Relaxed point defects in ZnS (F-43m)

Each is one defect in a periodic cell, named by the atoms that it adds and removes. Nearby atoms may have rearranged, and its site needn't be the most stable one. Unless it was free, the lattice is the bulk crystal's, which may come from another functional.

P in place of one S atom (PS26Zn27, charge +1), relaxed in r2SCAN:
54
Lattice="-8.0836 0 8.0836 0 8.0836 8.0836 -8.0836 8.0836 0" pbc="T T T"
Zn -5.735 8.438 2.727
Zn -3.129 5.833 2.896
Zn -7.901 10.6 3.27
S -4.014 4.047 3.949
S -6.8 6.813 4.023
S -9.463 9.303 4.221
Zn -5.372 5.462 5.268
Zn -5.386 0.005 5.381
Zn -2.7 2.738 5.403
Zn -0.034 5.392 5.405
Zn -10.747 5.364 5.465
Zn -8.099 7.976 5.587
Zn -5.283 10.797 5.596
S -6.675 4.07 6.534
S -4.052 6.745 6.68
S -12.124 9.449 6.712
S -9.441 12.13 6.744
S -6.712 9.396 6.814
S -9.432 6.614 6.943
Zn -5.385 2.777 7.981
Zn -7.883 5.271 8.077
Zn -2.72 5.413 8.058
Zn -5.352 8.048 8.13
Zn -10.804 8.135 8.106
Zn -2.571 10.583 8.077
Zn -8.088 10.786 8.09
Zn -5.438 13.497 8.099
P -15.178 9.777 9.128
S -8.672 3.281 9.299
S -12.385 6.984 9.43
S -9.445 9.45 9.438
S -12.131 12.136 9.391
S -6.758 12.139 9.439
S -9.453 14.821 9.393
S -6.704 6.681 9.475
S -3.987 9.392 9.471
Zn -8.079 8.097 10.724
Zn -5.401 10.772 10.719
Zn -10.811 10.81 10.764
Zn -13.411 13.458 10.811
Zn -8.116 13.507 10.761
Zn -10.762 16.111 10.816
S -9.432 6.703 12.046
S -6.71 9.401 12.074
S -12.21 9.495 12.117
S -9.457 12.147 12.102
S -12.09 14.779 12.193
S -14.688 12.153 12.305
Zn -10.85 8.072 13.354
Zn -8.08 10.773 13.364
S -9.459 9.361 14.62
S -14.839 14.82 14.792
S -12.002 12.124 15.025
Zn -8.168 8.069 16.063

P in place of one S atom (PS26Zn27, charge +3, atomic moments summing to 1.2 μB), loosely relaxed in r2SCAN:
54
Lattice="-8.0836 0 8.0836 0 8.0836 8.0836 -8.0836 8.0836 0" pbc="T T T"
Zn -2.907 5.615 2.934
Zn -5.175 7.885 2.983
Zn -8.116 10.805 3.359
S -4.006 3.979 4.006
S -6.802 6.75 4.026
S -9.507 9.318 4.212
Zn -5.346 5.418 5.293
Zn -10.772 5.389 5.397
Zn -8.07 8.037 5.539
Zn -10.816 10.792 5.493
Zn -5.337 10.765 5.538
Zn -8.091 13.497 5.496
S -6.732 4.073 6.556
S -4.034 6.728 6.679
S -9.451 6.677 6.82
S -12.178 9.41 6.804
S -6.727 9.416 6.801
S -9.44 12.123 6.776
Zn -5.313 2.901 7.925
Zn -0.216 7.981 7.915
Zn -7.911 5.462 7.975
Zn -2.761 10.607 7.972
Zn -2.717 5.417 8.058
Zn -10.748 8.118 8.116
Zn -5.361 8.064 8.079
Zn -8.089 10.781 8.111
Zn -5.418 13.443 8.113
P -7.427 2.026 9.078
S -8.876 3.479 9.249
S -6.701 6.707 9.441
S -12.151 6.753 9.432
S -9.425 9.426 9.446
S -4.014 9.396 9.441
S -12.152 12.141 9.435
S -6.736 12.112 9.439
S -9.452 14.832 9.442
Zn -8.052 8.095 10.726
Zn -10.764 10.803 10.729
Zn -5.396 10.756 10.728
Zn -8.094 13.456 10.734
Zn -13.444 13.508 10.807
Zn -10.812 16.141 10.805
S -9.358 6.694 12.097
S -6.706 9.398 12.083
S -12.128 9.497 12.124
S -9.465 12.154 12.086
S -12.124 14.812 12.175
S -14.708 12.185 12.293
Zn -8.083 10.785 13.301
Zn -10.788 8.042 13.382
Zn -5.401 8.095 13.465
S -9.452 9.423 14.647
S -12.065 12.138 14.903
S -14.804 14.856 14.884

P in place of one S atom (PS26Zn27, charge +2, atomic moments summing to 0.6 μB), relaxed in r2SCAN:
54
Lattice="-8.0836 0 8.0836 0 8.0836 8.0836 -8.0836 8.0836 0" pbc="T T T"
Zn -2.943 5.619 2.928
Zn -5.245 7.927 2.934
Zn -7.983 10.747 3.25
S -4.022 3.977 4.003
S -6.809 6.741 4.029
S -9.465 9.343 4.186
Zn -5.369 5.396 5.306
Zn -5.399 0.011 5.404
Zn -10.771 5.39 5.408
Zn -8.087 8.028 5.535
Zn -10.799 10.788 5.477
Zn -5.341 10.793 5.532
Zn -8.102 13.524 5.49
S -6.712 4.044 6.585
S -4.056 6.725 6.672
S -9.438 6.656 6.847
S -12.166 9.426 6.808
S -6.725 9.414 6.784
S -9.438 12.123 6.765
Zn -5.347 2.857 8.041
Zn -7.929 5.371 8.03
Zn -2.678 10.621 7.984
Zn -2.707 5.43 8.057
Zn -10.75 8.115 8.109
Zn -5.364 8.059 8.087
Zn -8.088 10.777 8.099
Zn -5.445 13.451 8.086
P -7.327 1.913 9.119
S -8.864 3.421 9.211
S -6.708 6.703 9.442
S -12.178 6.764 9.421
S -9.428 9.431 9.449
S -4.011 9.403 9.427
S -6.748 12.116 9.439
S -12.123 12.176 9.439
S -9.453 14.847 9.403
Zn -8.057 8.089 10.734
Zn -5.405 10.743 10.72
Zn -10.771 10.817 10.738
Zn -8.13 13.472 10.72
Zn -13.436 13.514 10.816
Zn -10.788 16.152 10.792
S -9.392 6.7 12.084
S -6.712 9.399 12.091
S -12.173 9.506 12.097
S -9.455 12.154 12.097
S -12.108 14.832 12.18
S -14.719 12.216 12.301
Zn -10.837 8.049 13.358
Zn -8.096 10.77 13.351
S -9.496 9.386 14.601
S -12.059 12.142 14.918
S -14.833 14.873 14.878
Zn -8.217 8.144 16.078

P in place of one S atom (PS63Zn64, charge -1), relaxed in r2SCAN:
128
Lattice="-10.7781 0 10.7781 0 10.7781 10.7781 -10.7781 10.7781 0" pbc="T T T"
Zn -5.381 2.691 2.691
Zn -8.088 5.399 2.69
Zn -10.781 8.11 2.698
Zn -13.449 10.777 2.697
S -4.046 4.042 4.043
S -6.735 6.731 4.043
S -9.418 9.414 4.058
S -12.143 12.136 4.06
Zn -8.087 2.691 5.397
Zn -2.695 2.693 5.389
Zn -10.78 5.392 5.391
Zn -5.39 5.39 5.388
Zn -13.472 8.084 5.389
Zn -8.088 8.085 5.389
Zn -16.164 10.776 5.391
Zn -10.78 10.777 5.365
S -6.734 4.042 6.732
S -9.431 6.735 6.738
S -4.042 6.736 6.736
S -12.126 9.429 6.737
S -6.735 9.429 6.74
S -14.819 12.123 6.737
S -9.43 12.124 6.726
S -12.126 14.82 6.741
Zn -10.78 2.699 8.108
Zn -5.388 2.693 8.083
Zn -13.471 5.389 8.085
Zn -8.088 5.39 8.083
Zn -2.693 5.39 8.084
Zn -16.166 8.084 8.083
Zn -10.781 8.082 8.081
Zn -5.39 8.086 8.085
Zn -18.859 10.777 8.106
Zn -13.475 10.776 8.082
Zn -8.087 10.783 8.075
Zn -10.774 13.47 8.075
S -9.417 4.057 9.415
S -12.125 6.736 9.431
S -6.735 6.739 9.43
S -14.819 9.429 9.43
S -9.429 9.429 9.43
S -4.045 9.429 9.43
S -17.496 12.135 9.412
S -12.125 12.126 9.43
S -6.736 12.122 9.431
S -14.814 14.82 9.429
S -9.433 14.818 9.431
S -12.126 17.51 9.43
Zn -13.448 2.699 10.776
Zn -16.165 5.392 10.776
Zn -10.78 5.366 10.776
Zn -18.859 8.11 10.775
Zn -13.475 8.083 10.774
Zn -8.087 8.078 10.781
Zn -21.514 10.821 10.821
Zn -16.191 10.778 10.776
Zn -10.78 10.777 10.776
Zn -5.381 10.783 10.782
Zn -18.902 13.432 10.821
Zn -13.481 13.47 10.781
Zn -8.082 13.475 10.776
Zn -16.166 16.169 10.781
Zn -10.774 16.177 10.782
Zn -13.473 18.862 10.782
S -12.141 4.058 12.138
S -14.819 6.735 12.124
S -9.431 6.727 12.125
S -17.496 9.413 12.136
S -12.125 9.429 12.127
S -6.735 9.429 12.125
P -20.209 12.128 12.125
S -14.829 12.124 12.126
S -9.431 12.123 12.125
S -4.03 12.124 12.125
S -17.496 14.838 12.114
S -12.125 14.818 12.123
S -6.736 14.818 12.128
S -14.82 17.513 12.127
S -9.431 17.526 12.126
S -12.143 20.19 12.115
Zn -18.904 10.823 13.428
Zn -21.514 13.432 13.431
Zn -13.473 5.39 13.468
Zn -16.167 8.084 13.468
Zn -10.774 8.077 13.469
Zn -13.48 10.782 13.469
Zn -8.082 10.777 13.474
Zn -16.192 13.476 13.474
Zn -10.78 13.475 13.474
Zn -18.861 16.146 13.474
Zn -13.474 16.17 13.474
Zn -16.165 18.86 13.476
S -12.126 6.739 14.821
S -14.816 9.429 14.821
S -9.432 9.429 14.821
S -17.498 12.112 14.836
S -12.125 12.122 14.82
S -6.735 12.126 14.821
S -20.22 14.837 14.838
S -14.818 14.819 14.82
S -9.428 14.818 14.82
S -17.514 17.513 14.82
S -12.126 17.511 14.821
S -14.82 20.207 14.821
Zn -18.86 13.476 16.142
Zn -13.471 8.086 16.165
Zn -16.167 10.785 16.167
Zn -10.774 10.783 16.175
Zn -13.475 13.476 16.169
Zn -21.552 16.169 16.167
Zn -16.167 16.167 16.166
Zn -18.858 18.86 16.169
S -12.126 9.429 17.511
S -14.819 12.125 17.515
S -9.431 12.125 17.526
S -17.514 14.819 17.516
S -12.126 14.82 17.512
S -20.207 17.513 17.514
S -14.819 17.511 17.515
S -17.512 20.206 17.514
Zn -13.472 10.785 18.862
Zn -16.165 13.476 18.859
Zn -18.859 16.17 18.86
Zn -21.552 18.863 18.861
S -12.14 12.113 20.194
S -14.821 14.819 20.209
S -17.513 17.511 20.208
S -20.219 20.191 20.191

P in place of one S atom (PS63Zn64, atomic moments summing to 0.6 μB), relaxed in r2SCAN:
128
Lattice="-10.7781 0 10.7781 0 10.7781 10.7781 -10.7781 10.7781 0" pbc="T T T"
Zn -5.389 5.389 -0.002
Zn -8.087 8.089 0.003
Zn -8.082 5.391 2.696
Zn -2.699 5.396 2.695
Zn -10.774 8.089 2.69
Zn -5.386 8.08 2.697
Zn -8.1 10.787 2.686
S -4.037 4.035 4.041
S -6.731 6.728 4.047
S -12.085 12.134 4.003
S -9.424 9.406 4.058
Zn -10.78 5.389 5.389
Zn -5.387 5.387 5.39
Zn -0.003 5.399 5.397
Zn -8.079 8.078 5.393
Zn -2.694 8.084 5.389
Zn -10.767 10.774 5.379
Zn -5.383 10.776 5.395
Zn -13.457 13.467 5.373
S -6.737 4.035 6.74
S -9.432 6.733 6.736
S -4.041 6.732 6.737
S -12.126 9.433 6.731
S -6.732 9.422 6.737
S -14.819 12.123 6.736
S -9.432 12.123 6.736
S -12.124 14.812 6.733
Zn -8.082 5.398 8.076
Zn -2.697 5.386 8.082
Zn -10.777 8.087 8.079
Zn -5.389 8.084 8.084
Zn -0.004 8.078 8.079
Zn -13.468 10.777 8.087
Zn -8.081 10.778 8.079
Zn -2.699 10.777 8.078
Zn -16.183 13.468 8.098
Zn -10.774 13.474 8.085
Zn -8.082 16.168 8.084
S -9.447 4.063 9.409
S -12.132 6.745 9.425
S -6.735 6.731 9.431
S -14.825 9.433 9.429
S -9.429 9.429 9.429
S -4.041 9.423 9.427
S -12.123 12.124 9.433
S -6.734 12.121 9.429
S -14.823 14.812 9.432
S -9.428 14.818 9.433
S -12.13 17.506 9.426
S -17.553 12.135 9.471
Zn -8.134 2.766 10.817
Zn -10.785 5.403 10.771
Zn -5.383 5.397 10.776
Zn -13.476 8.087 10.779
Zn -8.084 8.084 10.778
Zn -2.696 8.08 10.774
Zn -21.538 10.788 10.786
Zn -16.178 10.773 10.789
Zn -10.777 10.776 10.779
Zn -5.384 10.778 10.775
Zn -13.47 13.473 10.782
Zn -8.082 13.471 10.776
Zn -10.779 16.17 10.777
S -12.14 4.057 12.113
S -14.819 6.732 12.124
S -9.429 6.733 12.127
S -17.503 9.41 12.134
S -12.127 9.429 12.127
S -6.734 9.429 12.124
P -20.209 12.072 12.126
S -14.821 12.122 12.123
S -9.43 12.123 12.126
S -4.04 12.122 12.128
S -17.497 14.836 12.138
S -12.123 14.818 12.127
S -6.737 14.818 12.124
S -14.819 17.511 12.127
S -9.43 17.505 12.125
S -12.136 20.189 12.118
Zn -10.726 2.766 13.433
Zn -10.778 8.084 13.473
Zn -5.385 8.088 13.472
Zn -13.477 10.778 13.475
Zn -8.085 10.776 13.471
Zn -16.17 13.463 13.485
Zn -10.78 13.471 13.475
Zn -5.391 13.473 13.468
Zn -18.853 16.18 13.48
Zn -13.472 16.167 13.474
Zn -13.461 21.551 13.462
S -12.125 6.731 14.82
S -14.819 9.422 14.824
S -9.432 9.429 14.823
S -17.497 12.109 14.838
S -12.127 12.121 14.822
S -6.738 12.124 14.818
S -20.193 14.842 14.844
S -14.817 14.818 14.822
S -9.432 14.819 14.819
S -17.507 17.523 14.827
S -12.121 17.511 14.816
S -14.813 20.212 14.822
Zn -8.084 8.088 16.171
Zn -10.781 10.778 16.172
Zn -5.393 10.778 16.163
Zn -18.848 13.463 16.165
Zn -13.476 13.471 16.17
Zn -8.088 13.474 16.165
Zn -16.166 16.166 16.169
Zn -13.469 18.858 16.165
S -12.128 9.422 17.515
S -14.819 12.119 17.515
S -9.427 12.121 17.515
S -17.512 14.818 17.518
S -12.126 14.818 17.512
S -20.206 17.511 17.515
S -14.819 17.514 17.515
S -17.512 20.212 17.52
Zn -16.164 13.471 18.859
Zn -10.79 13.462 18.862
Zn -13.473 16.166 18.86
Zn -16.17 18.858 18.864
Zn -18.871 21.552 18.872
S -12.141 12.11 20.192
S -14.821 14.818 20.208
S -17.517 17.51 20.213
S -20.215 20.184 20.192
Zn -13.469 13.462 21.544
